Relaxed crystal structures

BeRh2SiO6 (P-6m2), relaxed in r2SCAN:
{"group": "P-6m2", "cell": {"a": 3.04, "c": 11.717}, "sites": [["Be", "1c", "1/3", "2/3", 0], ["O", "1e", "2/3", "1/3", 0], ["Si", "1f", "2/3", "1/3", 0.5], ["O", "1d", "1/3", "2/3", 0.5], ["Rh", "2g", 0, 0, 0.2559], ["O", "2h", "1/3", "2/3", 0.1739], ["O", "2i", "2/3", "1/3", 0.3578]]}
